Relaxed structures from a DFT study of (CH3)2NNH2 adsorbed on Ru(0001)

They can include metastable forms and reference structures, such as a clean host or a free molecule. Learned potentials proposed many of the starting structures, and made any amorphous part.

A slab (C2H8N2Ru64), relaxed in rev-vdW-DF2 with the first 32 atoms held:
76
Lattice="10.8425 0 0 -5.4212 9.3898 0 0 0 22.5" pbc="T T F"
Ru 0 1.565 6
Ru 2.711 1.565 6
Ru 5.421 1.565 6
Ru 8.132 1.565 6
Ru -1.355 3.912 6
Ru 1.355 3.912 6
Ru 4.066 3.912 6
Ru 6.777 3.912 6
Ru -2.711 6.26 6
Ru 0 6.26 6
Ru 2.711 6.26 6
Ru 5.421 6.26 6
Ru -4.066 8.607 6
Ru -1.355 8.607 6
Ru 1.355 8.607 6
Ru 4.066 8.607 6
Ru 1.355 0.783 8.138
Ru 4.066 0.783 8.138
Ru 6.777 0.783 8.138
Ru 9.487 0.783 8.138
Ru 0 3.13 8.138
Ru 2.711 3.13 8.138
Ru 5.421 3.13 8.138
Ru 8.132 3.13 8.138
Ru -1.355 5.477 8.138
Ru 1.355 5.477 8.138
Ru 4.066 5.477 8.138
Ru 6.777 5.477 8.138
Ru -2.711 7.825 8.138
Ru 0 7.825 8.138
Ru 2.711 7.825 8.138
Ru 5.421 7.825 8.138
Ru 0.007 1.559 10.265
Ru 2.714 1.559 10.268
Ru 5.43 1.565 10.268
Ru 8.141 1.562 10.276
Ru -1.349 3.908 10.267
Ru 1.36 3.906 10.267
Ru 4.075 3.906 10.262
Ru 6.788 3.912 10.282
Ru -2.707 6.252 10.266
Ru 0.003 6.255 10.268
Ru 2.72 6.258 10.265
Ru 5.428 6.25 10.258
Ru -4.061 8.605 10.265
Ru -1.344 8.605 10.267
Ru 1.365 8.6 10.267
Ru 4.071 8.61 10.273
Ru 1.37 0.794 12.333
Ru 4.067 0.783 12.332
Ru 6.78 0.781 12.333
Ru 9.485 0.8 12.336
Ru 0.001 3.126 12.339
Ru 2.712 3.125 12.33
Ru 5.423 3.106 12.325
Ru 8.149 3.114 12.336
Ru -1.337 5.471 12.326
Ru 1.356 5.477 12.333
Ru 4.019 5.452 12.309
Ru 0.007 7.819 12.332
Ru 2.7 7.822 12.328
Ru -2.658 7.856 12.306
Ru 6.768 5.489 12.399
Ru 5.432 7.804 12.374
N 5.762 7.353 14.481
N 6.441 6.031 14.607
H 4.571 5.047 14.794
H -2.508 6.937 14.891
H -4.468 8.078 14.877
H 4.882 7.336 15.014
H 5.99 4.113 15.324
C 5.534 5.112 15.328
H -2.632 5.239 15.403
C -3.158 6.202 15.392
H 5.378 5.46 16.366
H -3.394 6.525 16.424

A slab (C2H8N2Ru64), relaxed in rev-vdW-DF2 with the first 32 atoms held:
76
Lattice="10.8425 0 0 -5.4212 9.3898 0 0 0 22.5" pbc="T T F"
Ru 0 1.565 6
Ru 2.711 1.565 6
Ru 5.421 1.565 6
Ru 8.132 1.565 6
Ru -1.355 3.912 6
Ru 1.355 3.912 6
Ru 4.066 3.912 6
Ru 6.777 3.912 6
Ru -2.711 6.26 6
Ru 0 6.26 6
Ru 2.711 6.26 6
Ru 5.421 6.26 6
Ru -4.066 8.607 6
Ru -1.355 8.607 6
Ru 1.355 8.607 6
Ru 4.066 8.607 6
Ru 1.355 0.783 8.138
Ru 4.066 0.783 8.138
Ru 6.777 0.783 8.138
Ru 9.487 0.783 8.138
Ru 0 3.13 8.138
Ru 2.711 3.13 8.138
Ru 5.421 3.13 8.138
Ru 8.132 3.13 8.138
Ru -1.355 5.477 8.138
Ru 1.355 5.477 8.138
Ru 4.066 5.477 8.138
Ru 6.777 5.477 8.138
Ru -2.711 7.825 8.138
Ru 0 7.825 8.138
Ru 2.711 7.825 8.138
Ru 5.421 7.825 8.138
Ru 0.005 1.561 10.265
Ru 2.719 1.559 10.271
Ru 5.427 1.56 10.271
Ru 8.14 1.561 10.268
Ru -1.349 3.907 10.269
Ru 1.363 3.909 10.266
Ru 4.072 3.909 10.271
Ru 6.782 3.908 10.266
Ru -2.706 6.254 10.271
Ru 0.009 6.254 10.273
Ru 2.72 6.253 10.273
Ru 5.425 6.254 10.273
Ru -4.06 8.604 10.269
Ru -1.348 8.607 10.268
Ru 1.363 8.605 10.269
Ru 4.073 8.602 10.258
Ru 1.354 0.778 12.332
Ru 4.069 0.769 12.33
Ru 6.785 0.778 12.332
Ru 9.49 0.773 12.336
Ru 0 3.129 12.33
Ru 2.693 3.104 12.336
Ru 5.445 3.107 12.335
Ru 8.138 3.13 12.33
Ru -1.352 5.471 12.336
Ru 1.328 5.486 12.324
Ru 6.812 5.487 12.323
Ru -2.712 7.822 12.332
Ru 0.009 7.823 12.332
Ru 2.703 7.845 12.323
Ru 5.437 7.846 12.324
Ru 4.07 5.481 12.401
H 5.303 3.249 14.548
H 2.807 3.274 14.544
N 4.08 5.669 14.637
H 4.912 6.244 14.828
H 3.268 6.27 14.834
C 2.855 3.837 15.524
C 5.261 3.81 15.529
H 6.164 4.433 15.6
H 1.967 4.48 15.585
N 4.066 4.612 15.633
H 2.834 3.09 16.328
H 5.26 3.061 16.332

A slab (C2H8N2Ru64), relaxed in rev-vdW-DF2 with the first 32 atoms held:
76
Lattice="10.8425 0 0 -5.4212 9.3898 0 0 0 22.5" pbc="T T F"
Ru 0 1.565 6
Ru 2.711 1.565 6
Ru 5.421 1.565 6
Ru 8.132 1.565 6
Ru -1.355 3.912 6
Ru 1.355 3.912 6
Ru 4.066 3.912 6
Ru 6.777 3.912 6
Ru -2.711 6.26 6
Ru 0 6.26 6
Ru 2.711 6.26 6
Ru 5.421 6.26 6
Ru -4.066 8.607 6
Ru -1.355 8.607 6
Ru 1.355 8.607 6
Ru 4.066 8.607 6
Ru 1.355 0.783 8.138
Ru 4.066 0.783 8.138
Ru 6.777 0.783 8.138
Ru 9.487 0.783 8.138
Ru 0 3.13 8.138
Ru 2.711 3.13 8.138
Ru 5.421 3.13 8.138
Ru 8.132 3.13 8.138
Ru -1.355 5.477 8.138
Ru 1.355 5.477 8.138
Ru 4.066 5.477 8.138
Ru 6.777 5.477 8.138
Ru -2.711 7.825 8.138
Ru 0 7.825 8.138
Ru 2.711 7.825 8.138
Ru 5.421 7.825 8.138
Ru 0.007 1.56 10.272
Ru 2.718 1.56 10.262
Ru 5.429 1.561 10.273
Ru 8.14 1.561 10.261
Ru -1.35 3.909 10.266
Ru 1.362 3.909 10.268
Ru 4.073 3.91 10.272
Ru 6.784 3.909 10.268
Ru -2.704 6.255 10.268
Ru 0.009 6.254 10.259
Ru 2.716 6.263 10.271
Ru 5.428 6.257 10.263
Ru -4.06 8.602 10.271
Ru -1.347 8.602 10.274
Ru 1.369 8.601 10.271
Ru 4.067 8.599 10.274
Ru 1.357 0.779 12.332
Ru 4.071 0.78 12.333
Ru 6.761 0.805 12.322
Ru 9.511 0.8 12.324
Ru 0.002 3.133 12.333
Ru 2.712 3.129 12.331
Ru 5.428 3.131 12.334
Ru 8.134 3.128 12.331
Ru 1.347 5.447 12.319
Ru -1.348 5.477 12.333
Ru 4.074 5.454 12.325
Ru 6.778 5.477 12.333
Ru -2.711 7.818 12.335
Ru -0.018 7.827 12.323
Ru 5.45 7.826 12.324
Ru 2.712 7.828 12.424
N 2.627 7.846 14.706
H 1.131 6.499 14.813
H 0.629 8.063 14.834
H 7.498 0.496 14.906
H 3.46 5.907 14.921
H 9.259 0.169 14.959
H 4.63 7.259 15.021
N 1.333 7.42 15.239
C 3.623 6.926 15.307
C 2.849 9.195 15.279
H 3.507 6.928 16.404
H 2.794 9.14 16.38
